Relaxed structures: Cu3CSe

In Cu3CSe, every Se atom was replaced by S or Te. Each began in the structure of Cu3CSe, and the atoms and the lattice relaxed within its symmetry.

Cu3CTe (Amm2), held on the lattice of Cu3CSe, relaxed in PBE (VASP):
{"group": "Amm2", "cell": {"a": 3.985, "b": 6.134, "c": 5.338}, "sites": [["C", "2b", 0.5, 0, 0.1032], ["Cu", "2a", 0, 0, 0.1048], ["Cu", "4e", 0.5, 0.2496, 0.8527], ["Te", "2a", 0, 0, 0.6041]]}
